Relaxed structures from a DFT study of an O vacancy near the interface of amorphous Al2O3 on amorphous SiO2

They can include metastable forms and reference structures, such as a clean host or a free molecule. Learned potentials proposed many of the starting structures, and made any amorphous part.

A periodic cell (Al52O147Si35), relaxed in HSE06:
234
Lattice="11 0 0 0 11 0 0 0 24.3453" pbc="T T T"
Al 2.092 8.833 0.037
O 3.622 1.239 0.102
Al 2.482 2.568 0.08
O 3.834 9.287 0.152
O 0.833 1.946 0.261
O 3.053 6.003 0.391
Si 6.929 7.354 0.362
Si 8.701 5.182 0.548
Al 10.462 2.9 0.811
O 1.744 10.396 0.833
Al 0.179 0.37 0.92
Al 5.725 4.681 0.89
Al 9.755 7.797 1.154
O 9.583 1.464 1.296
O 5.918 6.483 1.34
O 7.968 8.294 1.258
Al 3.486 10.776 1.319
O 7.475 4.406 1.381
O 1.875 8.04 1.612
O 5.195 0.353 1.687
O 2.749 3.244 1.732
O 9.498 6.07 1.691
Al 2.455 6.448 1.932
O 10.959 3.602 2.344
O 10.533 8.574 2.466
O 0.352 0.005 2.7
Al 8.558 1.278 2.679
Al 4.227 3.488 2.697
Al 1.271 9.405 2.685
O 7.526 10.883 2.788
O 1.333 5.485 2.922
Al 7.441 9.138 2.853
Al 1.602 3.629 3.039
Al 10.435 5.225 2.978
Al 5.451 6.814 3.043
O 3.036 10.213 3
O 7.15 2.343 3.126
Al 5.931 0.945 3.205
Al 7.325 4.135 3.183
O 3.705 6.558 3.246
O 5.917 8.434 3.18
O 4.536 2.084 3.744
O 8.926 4.442 3.754
O 6.328 5.481 3.959
Al 0.288 1.003 4.104
O 9.561 1.464 4.108
O 1.641 2.124 4.052
O 3.098 4.091 4.132
O 8.5 8.467 4.067
Al 10.283 8.084 4.241
O 10.31 6.343 4.321
O 1.032 8.691 4.384
Al 3.878 10.352 4.536
O 5.571 10.886 4.63
Al 3.069 5.79 4.749
Al 3.218 2.317 5.019
Al 9.251 5.257 5.368
O 10.86 3.33 5.54
O 3.601 8.865 5.492
O 3.029 0.546 5.593
Al 9.383 2.419 5.568
O 0.252 10.966 5.566
O 4.415 5.736 5.83
Al 6.254 5.956 5.809
Al 7.946 8.249 5.758
Al 1.909 8.4 5.849
O 8.036 6.422 5.922
O 8.368 3.743 6.101
O 2.016 6.642 6.054
O 8.004 10.069 6.095
Al 6.529 0.078 6.17
O 6.144 7.748 6.17
O 9.896 8.383 6.188
Al 9.714 10.445 6.497
Al 1.651 0.178 6.626
O 6.607 1.722 6.559
O 3.482 3.059 6.648
O 10.358 5.55 6.759
Al 4.755 8.611 6.803
O 9.466 1.252 6.856
Al 10.985 3.977 7.121
O 6.101 4.64 7.064
Al 7.111 3.212 7.183
O 5.633 10.056 7.228
Al 4.34 4.594 7.289
O 1.753 9.513 7.308
Al 9.889 7 7.626
O 1.31 1.484 7.739
O 1.564 4.296 7.722
Al 1.863 6.014 7.791
O 10.173 10.48 8.226
Al 2.526 2.856 8.275
O 3.539 5.895 8.347
Al 10.54 1.327 8.382
O 10.144 3.136 8.436
O 0.519 7.013 8.476
O 8.803 8.144 8.535
O 4.036 8.764 8.454
O 8.738 5.716 8.749
O 7.357 3.323 8.977
O 4.257 3.605 8.951
Al 2.473 9.383 8.989
Al 5.74 9.611 8.965
Al 8.962 9.732 9.254
O 7.345 10.395 9.318
Al 8.975 4.077 9.38
Al 7.782 7.02 9.416
O 6.252 7.926 9.618
O 5.079 0.101 9.714
Al 5.819 3.652 9.853
O 1.938 2.743 9.962
O 2.454 10.86 9.951
O 10.856 1.034 10.207
Al 3.704 5.367 10.154
O 1.773 5.468 10.23
Al 0.715 6.897 10.265
O 1.935 8.229 10.3
O 5.603 5.292 10.398
Al 6.685 0.634 10.52
Al 1.607 1.24 10.825
O 8.307 1.227 10.915
O 9.777 4.167 10.92
O 9.53 9.878 10.867
O 5.929 2.407 11.116
O 7.799 6.743 11.144
O 4.028 6.897 11.114
Al 4.045 10.826 11.106
Si 9.662 0.425 11.227
Al 5.88 6.975 11.214
O 10.335 7.257 11.193
Al 1.537 3.958 11.31
Si 2.953 7.997 11.625
O 3.347 4.154 11.695
O 3.695 9.339 11.9
O 5.821 10.916 11.943
O 3.099 0.981 12.056
O 0.957 2.354 12.214
Si 9.07 7.073 12.162
O 7.607 3.97 12.27
Si 9.186 4.287 12.42
Si 6.45 2.948 12.617
O 0.931 4.931 12.65
O 10.179 0.631 12.738
O 2.012 7.36 12.747
O 6.023 7.755 12.782
O 9.276 5.753 13.064
O 8.579 8.23 13.173
Si 10.801 2.004 13.34
Si 3.727 4.02 13.291
O 9.757 3.2 13.435
O 5.327 3.849 13.35
Si 6.096 0.231 13.507
O 6.865 1.672 13.519
Si 1.681 5.981 13.577
Si 3.241 1.096 13.695
Si 7.074 8.393 13.813
O 3.123 2.681 14
O 3.114 5.314 14.048
O 6.89 9.999 14.125
O 4.652 0.491 14.181
O 2.124 0.187 14.41
O 0.749 6.441 14.783
O 0.169 1.716 14.876
O 6.974 7.709 15.273
Si 1.078 0.589 15.585
Si 0.044 6.48 16.215
O 0.259 10.345 16.159
O 9.84 5.409 16.379
O 10.425 7.949 16.484
O 1.903 1.249 16.78
Si 6.857 7.781 16.878
O 1.179 6.142 17.294
O 5.43 7.17 17.336
Si 10.729 9.311 17.288
O 7.091 9.352 17.344
O 8.205 1.113 17.532
O 7.847 6.68 17.518
Si 8.874 5.459 17.686
O 1.608 3.596 17.8
O 8.223 3.955 17.819
O 3.18 8.088 17.942
O 9.457 9.91 18.06
Si 7.981 10.541 18.07
Si 1.845 2.054 18.156
Si 1.861 5.106 18.304
O 3.441 5.485 18.293
Si 4.225 6.918 18.352
Si 8.026 2.475 18.472
O 0.762 8.989 18.472
O 3.262 1.883 18.911
O 9.768 5.949 18.949
O 6.505 2.259 19.024
Si 2.251 8.838 19.015
O 0.742 1.364 19.155
O 2.836 10.304 19.23
O 7.301 10.8 19.533
O 9.042 2.421 19.761
O 1.127 5.204 19.75
Si 3.351 0.634 19.94
O 4.685 7.068 19.915
Si 6.341 1.013 20.065
O 4.876 0.417 20.283
Si 10.659 5.677 20.272
O 2.32 7.954 20.373
Si 0.774 1.232 20.794
Si 9.661 3.059 21.13
O 9.718 4.645 21.078
Si 3.652 7.404 21.131
O 2.334 0.95 21.185
O 0.213 2.635 21.336
O 10.93 6.816 21.348
O 10.809 0.143 21.471
O 6.668 1.64 21.489
O 4.244 8.658 21.968
O 3.414 6.142 22.105
O 9.773 8.916 22.066
O 8.834 2.603 22.43
Si 10.888 7.847 22.57
Si 9.848 10.431 22.581
O 8.38 0.084 22.673
Si 7.666 1.53 22.725
O 1.365 8.426 22.909
O 5.546 10.683 23.191
O 2.635 3.836 23.285
Si 4.951 9.234 23.273
Si 3.522 5.169 23.411
O 5.072 4.727 23.667
O 6.117 8.181 23.66
O 7.845 6.222 23.993
O 10.373 7.303 23.998
O 6.829 1.884 24.07
O 10.41 10.371 24.087
Al 5.394 0.957 24.337
O 9.716 4.164 24.281

A periodic cell (Al52O147Si35, charge -1, net moment 1 μB), relaxed in HSE06:
234
Lattice="11 0 0 0 11 0 0 0 24.3453" pbc="T T T"
Al 2.1 8.786 0.046
O 3.483 1.15 0.134
Al 5.273 1.061 0.102
Al 2.489 2.598 0.126
O 3.832 9.287 0.161
O 0.836 1.974 0.313
Al 6.008 3.708 0.418
O 3.138 6.026 0.361
Si 6.908 7.313 0.383
Si 8.72 5.169 0.498
Al 0.176 0.381 0.944
Al 10.459 2.912 0.872
O 1.691 10.325 0.872
Al 9.717 7.774 1.157
O 9.542 1.479 1.296
O 7.541 4.277 1.26
O 7.968 8.3 1.26
O 5.957 6.53 1.376
Al 3.438 10.726 1.352
O 1.899 7.999 1.613
O 5.144 0.316 1.731
O 9.483 6.046 1.666
O 2.782 3.315 1.754
Al 2.495 6.4 1.912
Al 4.441 3.275 2.397
O 10.937 3.549 2.426
O 10.534 8.535 2.452
Al 8.541 1.257 2.698
Al 1.244 9.375 2.666
O 0.291 10.979 2.707
O 1.281 5.479 2.796
O 7.501 10.86 2.786
Al 7.407 9.105 2.853
Al 10.417 5.206 2.955
Al 5.448 6.799 3.007
O 2.997 10.192 3.026
O 7.135 2.321 3.111
Al 1.625 3.644 3.082
Al 7.205 4.169 3.102
Al 5.92 0.931 3.228
O 3.694 6.517 3.266
O 5.89 8.434 3.272
O 4.499 2.085 3.731
O 8.84 4.455 3.72
O 1.663 2.042 3.968
O 6.355 5.552 4.004
Al 0.272 1.005 4.104
O 9.523 1.414 4.133
O 8.498 8.459 4.068
Al 10.275 8.062 4.225
O 10.289 6.318 4.306
O 2.839 4.105 4.363
O 1.009 8.681 4.381
Al 3.858 10.376 4.545
O 5.557 10.897 4.656
Al 3.081 5.78 4.781
Al 3.183 2.373 5.001
Al 9.194 5.251 5.327
O 3.587 8.884 5.503
O 3.024 0.568 5.608
Al 9.362 2.364 5.591
O 10.896 3.17 5.564
O 0.244 10.96 5.577
Al 6.245 5.969 5.812
Al 7.933 8.25 5.753
Al 1.897 8.41 5.839
O 4.419 5.742 5.872
O 8.051 6.433 5.989
O 8.399 3.729 6.118
O 2.014 6.663 6.061
O 7.999 10.055 6.11
Al 6.528 0.075 6.177
O 6.149 7.752 6.211
O 9.897 8.371 6.186
Al 9.719 10.41 6.502
Al 1.649 0.183 6.619
O 6.631 1.717 6.566
O 3.518 3.017 6.707
O 10.358 5.498 6.707
Al 4.749 8.619 6.796
O 9.435 1.209 6.893
Al 10.982 3.931 7.09
O 6.109 4.639 7.085
Al 7.119 3.214 7.181
O 5.624 10.064 7.239
Al 4.343 4.582 7.298
O 1.748 9.514 7.312
Al 9.858 6.95 7.574
O 1.55 4.275 7.721
Al 1.849 5.996 7.75
O 1.306 1.458 7.768
O 10.182 10.444 8.239
Al 2.516 2.841 8.274
Al 10.534 1.298 8.381
O 10.155 3.11 8.44
O 3.512 5.883 8.351
O 0.492 6.962 8.457
O 8.805 8.111 8.531
O 4.039 8.759 8.461
O 8.743 5.684 8.742
O 7.364 3.3 8.985
O 4.253 3.634 9.006
Al 2.469 9.373 8.977
Al 5.736 9.594 8.962
Al 8.962 9.696 9.249
O 7.345 10.368 9.331
Al 8.988 4.05 9.371
Al 7.779 6.989 9.399
O 6.254 7.906 9.616
O 5.078 0.086 9.724
Al 5.835 3.646 9.861
O 1.944 2.722 9.976
O 2.452 10.837 9.968
Al 3.707 5.328 10.132
O 10.848 1.011 10.217
Al 0.709 6.864 10.231
O 1.769 5.44 10.26
O 1.929 8.201 10.279
O 5.627 5.282 10.412
Al 6.682 0.612 10.52
Al 1.6 1.218 10.824
O 8.299 1.203 10.933
O 9.772 4.142 10.924
O 9.521 9.85 10.87
O 5.932 2.397 11.128
O 7.814 6.729 11.134
O 4.03 6.866 11.1
Al 4.035 10.802 11.107
Si 9.655 0.395 11.228
Al 5.882 6.959 11.199
O 10.357 7.232 11.198
Al 1.545 3.937 11.323
Si 2.951 7.965 11.598
O 3.352 4.128 11.716
O 3.695 9.305 11.887
O 5.815 10.904 11.95
O 3.097 0.949 12.079
Si 9.082 7.052 12.149
O 0.956 2.322 12.227
O 7.606 3.962 12.293
Si 9.188 4.268 12.423
Si 6.449 2.936 12.624
O 10.169 0.601 12.743
O 0.937 4.89 12.683
O 2.024 7.335 12.738
O 6.032 7.75 12.765
O 9.284 5.737 13.062
O 8.593 8.212 13.163
Si 10.793 1.974 13.34
Si 3.729 4.003 13.306
O 9.756 3.176 13.439
O 5.33 3.831 13.373
Si 6.101 0.22 13.508
O 6.867 1.66 13.53
Si 1.69 5.966 13.576
Si 3.251 1.079 13.711
Si 7.087 8.386 13.788
O 3.13 2.663 14.02
O 3.119 5.299 14.066
O 6.909 9.99 14.115
O 4.663 0.472 14.198
O 2.144 0.182 14.46
O 0.761 6.46 14.775
O 0.145 1.675 14.881
O 6.978 7.705 15.25
Si 1.09 0.601 15.618
Si 0.06 6.509 16.204
O 0.326 10.344 16.241
O 9.87 5.421 16.371
O 10.416 7.971 16.475
O 1.881 1.331 16.793
Si 6.874 7.805 16.85
O 1.208 6.216 17.285
O 5.439 7.238 17.33
Si 10.75 9.296 17.33
O 7.139 9.376 17.301
O 8.245 1.131 17.53
O 7.845 6.686 17.486
Si 8.887 5.482 17.664
O 1.666 3.692 17.791
O 8.231 3.978 17.8
O 3.232 8.207 17.997
O 9.484 9.924 18.092
Si 8.01 10.557 18.056
Si 1.847 2.148 18.161
Si 1.887 5.198 18.315
O 3.46 5.594 18.335
Si 4.264 7.017 18.388
Si 8.03 2.498 18.455
O 0.746 8.893 18.523
O 3.261 1.927 18.907
O 9.777 6.006 18.914
O 6.497 2.26 18.973
Si 2.241 8.86 19.083
O 0.723 1.527 19.176
O 2.667 10.38 19.297
O 7.288 10.809 19.5
O 1.125 5.278 19.747
O 9.023 2.478 19.759
O 4.774 7.157 19.93
Si 3.302 0.688 19.95
Si 6.296 1.006 20
O 4.838 0.383 20.191
Si 10.657 5.769 20.254
O 2.396 7.961 20.418
Si 0.749 1.337 20.811
O 9.704 4.738 21.044
Si 9.611 3.16 21.123
O 2.318 1.082 21.198
Si 3.756 7.455 21.179
O 10.903 6.925 21.311
O 10.788 0.204 21.411
O 6.57 1.63 21.438
O 0.137 2.699 21.408
O 4.311 8.747 21.988
O 3.563 6.17 22.124
O 9.748 9.002 22.06
O 8.663 2.786 22.366
Si 7.596 1.62 22.644
Si 10.871 7.929 22.566
Si 9.841 10.522 22.558
O 8.382 0.227 22.658
O 1.359 8.483 22.89
O 2.783 3.828 23.305
Si 5.004 9.289 23.333
O 5.574 10.768 23.316
Si 3.681 5.171 23.438
O 5.235 4.718 23.604
O 6.168 8.224 23.664
O 6.708 2.091 23.972
O 7.89 6.242 23.968
O 10.373 7.37 23.986
O 10.414 10.48 24.039
O 9.797 4.176 24.26

A periodic cell (Al52O147Si35, charge -1, net moment 1 μB), relaxed in HSE06:
234
Lattice="11 0 0 0 11 0 0 0 24.3453" pbc="T T T"
Al 5.388 1.062 0.064
O 3.571 1.195 0.126
Al 2.534 2.603 0.134
Al 2.117 8.763 0.075
O 3.842 9.256 0.186
O 0.875 1.971 0.301
O 3.006 6.051 0.367
Si 6.908 7.288 0.374
Si 8.708 5.14 0.545
Al 10.481 2.896 0.836
Al 5.744 4.457 0.796
O 1.724 10.332 0.849
Al 0.202 0.375 0.894
Al 9.726 7.752 1.178
O 9.598 1.454 1.291
O 5.939 6.39 1.341
O 7.954 8.242 1.272
Al 3.481 10.754 1.319
O 7.509 4.34 1.36
O 5.182 0.327 1.709
O 9.509 6.026 1.69
O 1.86 8.007 1.657
O 2.769 3.31 1.772
Al 2.45 6.413 1.952
O 10.955 3.583 2.384
O 10.499 8.576 2.463
O 0.336 0.003 2.686
Al 8.549 1.264 2.661
Al 4.326 3.452 2.667
Al 1.254 9.406 2.672
Al 7.406 9.115 2.836
O 7.527 10.859 2.774
Al 10.407 5.193 3.007
O 1.314 5.48 2.96
Al 5.459 6.772 3.019
O 3.013 10.216 3.008
O 7.15 2.314 3.14
Al 1.616 3.63 3.079
O 5.874 8.418 3.132
Al 5.929 0.934 3.205
Al 7.222 4.146 3.181
O 3.704 6.532 3.252
O 4.514 2.043 3.755
O 8.866 4.427 3.776
O 1.643 2.094 4.049
O 6.419 5.612 4.046
Al 0.275 1.003 4.088
O 9.544 1.445 4.103
O 8.46 8.467 4.08
O 3.059 4.069 4.21
Al 10.253 8.095 4.23
O 10.25 6.351 4.318
O 1.001 8.697 4.378
Al 3.87 10.376 4.526
O 5.576 10.873 4.638
Al 3.075 5.773 4.749
Al 3.214 2.332 5.02
Al 9.195 5.279 5.368
Al 9.362 2.429 5.541
O 10.864 3.296 5.531
O 3.583 8.886 5.489
O 3.036 0.555 5.615
O 0.248 10.973 5.564
Al 6.249 6 5.841
Al 7.932 8.283 5.773
Al 1.893 8.408 5.828
O 4.409 5.754 5.857
O 2.004 6.652 6.04
O 8.377 3.757 6.141
O 8.062 6.471 6.058
O 7.991 10.091 6.117
Al 6.514 0.098 6.173
O 6.137 7.785 6.189
O 9.888 8.415 6.183
Al 9.711 10.456 6.485
Al 1.645 0.185 6.617
O 6.59 1.739 6.578
O 3.49 3.052 6.684
O 10.36 5.542 6.736
O 9.454 1.264 6.845
Al 4.737 8.643 6.793
Al 10.965 3.966 7.1
O 6.095 4.666 7.099
Al 7.099 3.23 7.193
O 5.613 10.084 7.238
Al 4.328 4.609 7.296
O 1.739 9.516 7.304
Al 9.835 6.987 7.583
O 1.299 1.481 7.747
O 1.54 4.295 7.718
Al 1.828 6.019 7.75
O 10.157 10.492 8.224
Al 2.505 2.863 8.268
O 3.496 5.905 8.349
Al 10.524 1.332 8.366
O 10.141 3.138 8.441
O 0.484 7.003 8.46
O 8.789 8.145 8.536
O 4.028 8.773 8.457
O 8.734 5.715 8.762
O 7.35 3.323 8.993
O 4.24 3.644 8.986
Al 2.455 9.38 8.976
Al 5.726 9.615 8.962
Al 8.951 9.733 9.244
O 7.332 10.396 9.326
Al 8.972 4.075 9.378
Al 7.771 7.02 9.415
O 6.241 7.931 9.627
O 5.067 0.107 9.718
Al 5.814 3.664 9.862
O 1.929 2.747 9.963
O 2.437 10.852 9.952
Al 3.687 5.358 10.137
O 10.84 1.038 10.205
Al 0.69 6.89 10.237
O 1.75 5.465 10.254
O 1.914 8.223 10.291
O 5.602 5.301 10.413
Al 6.672 0.634 10.521
Al 1.592 1.241 10.81
O 8.291 1.225 10.93
O 9.761 4.163 10.928
O 9.518 9.878 10.861
O 5.918 2.41 11.124
O 7.793 6.75 11.147
O 4.013 6.893 11.107
Al 4.024 10.818 11.096
Si 9.65 0.424 11.223
Al 5.866 6.977 11.213
O 10.335 7.255 11.204
Al 1.529 3.959 11.317
Si 2.933 7.989 11.612
O 3.338 4.15 11.705
O 3.676 9.332 11.893
O 5.809 10.908 11.944
O 3.096 0.986 12.044
O 0.947 2.349 12.211
Si 9.063 7.073 12.162
O 7.593 3.972 12.292
Si 9.173 4.287 12.426
Si 6.437 2.944 12.624
O 10.168 0.628 12.737
O 0.927 4.914 12.678
O 2.009 7.356 12.753
O 6.013 7.745 12.792
O 9.267 5.753 13.068
O 8.571 8.227 13.179
Si 10.792 2.003 13.334
Si 3.715 4.016 13.296
O 9.745 3.196 13.438
O 5.315 3.839 13.366
Si 6.081 0.224 13.506
O 6.851 1.664 13.525
Si 1.68 5.979 13.585
Si 3.231 1.093 13.68
Si 7.066 8.386 13.818
O 3.11 2.674 14.002
O 3.113 5.311 14.06
O 6.873 9.992 14.13
O 4.637 0.484 14.179
O 2.105 0.178 14.376
O 0.757 6.448 14.797
O 0.166 1.722 14.871
O 6.974 7.707 15.283
Si 1.089 0.601 15.568
Si 0.064 6.497 16.232
O 0.269 10.371 16.167
O 9.861 5.427 16.407
O 10.448 7.969 16.495
O 1.958 1.273 16.725
Si 6.868 7.787 16.89
O 1.199 6.163 17.312
Si 10.743 9.335 17.296
O 7.101 9.361 17.342
O 5.447 7.172 17.359
O 8.208 1.124 17.519
O 7.87 6.697 17.532
Si 8.894 5.473 17.713
O 1.641 3.615 17.755
O 8.24 3.969 17.827
O 3.176 8.069 17.925
Si 1.885 2.073 18.106
O 9.463 9.924 18.059
Si 7.987 10.555 18.067
Si 1.881 5.111 18.307
O 3.461 5.487 18.313
Si 4.235 6.926 18.372
Si 8.043 2.483 18.471
O 0.783 9.032 18.474
O 3.292 1.91 18.881
O 6.522 2.276 19.023
O 9.779 5.956 18.984
Si 2.282 8.871 18.992
O 0.768 1.373 19.074
O 2.915 10.33 19.113
O 7.307 10.817 19.526
O 9.065 2.406 19.745
O 1.134 5.175 19.746
Si 3.38 0.643 19.891
O 4.683 7.109 19.928
Si 6.361 1.035 20.074
O 4.894 0.445 20.282
Si 10.677 5.647 20.302
O 2.342 8.042 20.378
Si 0.785 1.214 20.712
O 2.333 0.902 21.114
Si 9.695 3.016 21.128
O 9.725 4.604 21.083
Si 3.657 7.463 21.156
O 10.775 0.13 21.314
O 0.261 2.621 21.278
O 10.979 6.752 21.4
O 6.698 1.664 21.491
O 4.285 8.697 21.991
O 9.854 8.889 22.013
O 3.365 6.186 22.086
O 8.914 2.497 22.426
Si 9.875 10.421 22.483
O 8.368 10.989 22.547
Si 10.937 7.829 22.588
Si 7.707 1.453 22.715
O 1.417 8.39 22.921
O 2.717 3.846 23.305
Si 4.976 9.262 23.323
O 5.526 10.732 23.269
Si 3.543 5.226 23.405
O 5.121 4.912 23.6
O 6.132 8.188 23.693
O 7.879 6.202 23.989
O 10.391 7.344 24.02
O 10.466 10.482 23.963
O 6.936 1.806 24.081
O 9.751 4.149 24.269

A periodic cell (Al52O147Si35, charge -2), relaxed in HSE06:
234
Lattice="11 0 0 0 11 0 0 0 24.3453" pbc="T T T"
Al 2.124 8.734 0.079
O 3.418 1.113 0.179
Al 5.242 1.172 0.167
Al 2.543 2.628 0.198
O 3.837 9.271 0.176
O 0.866 2.018 0.358
Al 6 3.627 0.368
O 3.129 6.066 0.365
Si 6.899 7.348 0.385
Si 8.68 5.163 0.5
Al 0.199 0.401 0.921
Al 10.451 2.924 0.872
O 1.666 10.273 0.884
O 7.509 4.27 1.227
Al 9.695 7.759 1.177
O 9.552 1.474 1.281
O 7.965 8.317 1.274
O 5.94 6.599 1.388
Al 3.433 10.714 1.357
O 5.131 0.276 1.745
O 9.458 6.037 1.667
O 1.888 7.978 1.651
O 2.831 3.392 1.804
Al 2.487 6.38 1.937
O 10.913 3.55 2.444
Al 4.529 3.349 2.456
O 10.509 8.543 2.458
Al 8.525 1.262 2.673
Al 1.226 9.383 2.656
O 0.279 10.99 2.695
O 1.249 5.483 2.816
O 7.504 10.854 2.78
Al 7.378 9.115 2.857
Al 10.362 5.19 2.966
Al 5.44 6.831 3.031
O 2.97 10.192 3.034
O 7.128 2.296 3.107
Al 1.619 3.659 3.094
Al 7.042 4.194 3.086
Al 5.906 0.931 3.214
O 3.68 6.526 3.292
O 5.848 8.482 3.289
O 4.468 2.061 3.736
O 8.751 4.462 3.72
O 1.655 2.042 3.957
Al 0.254 1.021 4.088
O 9.503 1.409 4.122
O 6.413 5.715 4.085
O 8.465 8.462 4.082
Al 10.248 8.074 4.22
O 10.23 6.327 4.301
O 2.773 4.116 4.436
O 0.981 8.691 4.381
Al 3.852 10.399 4.53
O 5.553 10.909 4.667
Al 3.073 5.786 4.795
Al 3.171 2.377 4.994
Al 9.127 5.271 5.312
O 3.569 8.908 5.503
O 3.014 0.578 5.617
Al 9.327 2.373 5.564
O 10.88 3.139 5.558
O 0.229 10.974 5.571
Al 7.914 8.284 5.765
Al 1.88 8.426 5.825
O 4.403 5.758 5.901
Al 6.229 6.016 5.855
O 8.386 3.743 6.14
O 8.077 6.483 6.11
O 1.996 6.682 6.059
O 7.976 10.079 6.128
Al 6.506 0.102 6.18
O 6.139 7.787 6.25
O 9.883 8.407 6.183
Al 9.706 10.422 6.488
Al 1.632 0.193 6.608
O 6.602 1.737 6.604
O 3.512 3.017 6.73
O 10.343 5.491 6.68
Al 4.726 8.656 6.792
O 9.41 1.222 6.882
Al 10.952 3.926 7.068
O 6.097 4.669 7.124
Al 7.101 3.236 7.194
Al 4.323 4.592 7.307
O 1.728 9.524 7.31
O 5.598 10.097 7.251
Al 9.788 6.935 7.527
O 1.516 4.276 7.716
Al 1.806 6 7.724
O 1.286 1.458 7.773
O 10.161 10.458 8.234
Al 2.484 2.848 8.262
Al 10.509 1.305 8.363
O 10.141 3.114 8.442
O 3.464 5.886 8.358
O 0.446 6.952 8.443
O 8.784 8.113 8.534
O 4.024 8.77 8.467
O 8.728 5.682 8.76
O 7.353 3.304 9.003
O 4.236 3.658 9.03
Al 2.446 9.375 8.966
Al 5.722 9.6 8.961
Al 8.948 9.699 9.239
O 7.33 10.37 9.339
Al 8.979 4.05 9.375
Al 7.764 6.992 9.403
O 6.238 7.912 9.63
O 5.065 0.094 9.727
Al 5.823 3.657 9.867
O 1.928 2.731 9.974
O 2.431 10.835 9.967
Al 3.683 5.325 10.123
O 10.829 1.018 10.214
Al 0.676 6.862 10.206
O 1.739 5.443 10.281
O 1.902 8.2 10.27
O 5.617 5.288 10.43
Al 6.668 0.614 10.52
Al 1.581 1.223 10.807
O 8.282 1.203 10.947
O 9.76 4.137 10.935
O 9.509 9.851 10.863
O 5.921 2.399 11.134
O 7.8 6.734 11.142
O 4.009 6.867 11.094
Al 4.014 10.798 11.094
Si 9.642 0.396 11.224
Al 5.862 6.962 11.201
O 10.348 7.233 11.211
Al 1.528 3.94 11.328
Si 2.926 7.963 11.585
O 3.337 4.126 11.72
O 3.669 9.304 11.88
O 5.804 10.894 11.95
O 3.098 0.964 12.06
O 0.945 2.318 12.225
Si 9.069 7.052 12.153
O 7.596 3.958 12.315
Si 9.178 4.266 12.432
Si 6.438 2.929 12.629
O 10.157 0.599 12.742
O 0.933 4.877 12.71
O 2.016 7.333 12.741
O 6.014 7.739 12.778
O 9.273 5.736 13.069
O 8.578 8.208 13.173
Si 10.784 1.97 13.339
Si 3.718 3.998 13.305
O 9.749 3.174 13.448
O 5.317 3.818 13.381
Si 6.085 0.21 13.506
O 6.853 1.65 13.535
Si 1.694 5.965 13.58
Si 3.239 1.078 13.69
Si 7.071 8.376 13.798
O 3.114 2.658 14.017
O 3.124 5.299 14.069
O 6.885 9.98 14.125
O 4.645 0.468 14.193
O 2.121 0.166 14.406
O 0.785 6.465 14.794
O 0.143 1.672 14.88
O 6.971 7.695 15.262
Si 1.108 0.6 15.594
Si 0.103 6.507 16.23
O 0.348 10.36 16.252
O 9.911 5.424 16.394
O 10.472 7.972 16.503
O 1.966 1.336 16.72
Si 6.893 7.792 16.866
O 1.25 6.194 17.305
Si 10.784 9.31 17.346
O 7.155 9.366 17.305
O 5.475 7.201 17.364
O 8.264 1.121 17.5
O 7.892 6.691 17.49
Si 8.924 5.479 17.683
O 1.694 3.665 17.782
O 8.262 3.975 17.787
O 3.23 8.121 17.973
Si 8.029 10.555 18.05
Si 1.906 2.116 18.112
O 9.501 9.918 18.09
Si 1.919 5.163 18.332
Si 8.067 2.489 18.434
O 3.498 5.541 18.366
Si 4.288 6.973 18.412
O 0.788 8.941 18.54
O 3.311 1.913 18.879
O 6.533 2.265 18.948
O 9.8 5.988 18.948
O 0.777 1.435 19.076
Si 2.296 8.849 19.062
O 2.829 10.347 19.181
O 7.316 10.818 19.49
O 9.075 2.447 19.718
O 1.145 5.238 19.754
Si 3.366 0.66 19.91
O 4.784 7.16 19.949
Si 6.353 1.034 20.01
O 4.895 0.424 20.229
Si 10.68 5.714 20.288
O 2.424 7.992 20.422
Si 0.783 1.28 20.718
O 9.717 4.668 21.048
O 2.331 0.975 21.13
Si 9.694 3.082 21.096
Si 3.775 7.483 21.21
O 10.742 0.211 21.287
O 0.257 2.692 21.27
O 6.679 1.69 21.414
O 10.946 6.836 21.371
O 4.339 8.782 21.992
O 9.851 8.969 22.007
O 3.578 6.191 22.14
O 8.869 2.585 22.37
Si 9.864 10.5 22.48
O 8.349 0.074 22.568
Si 7.676 1.531 22.648
Si 10.927 7.896 22.586
O 1.423 8.419 22.904
O 2.814 3.844 23.341
O 5.516 10.849 23.34
Si 5.009 9.35 23.352
Si 3.705 5.192 23.467
O 5.266 4.774 23.628
O 6.194 8.296 23.667
O 10.481 10.581 23.931
O 6.853 2.032 23.967
O 7.89 6.279 23.976
O 10.389 7.411 24.012
O 9.777 4.188 24.256
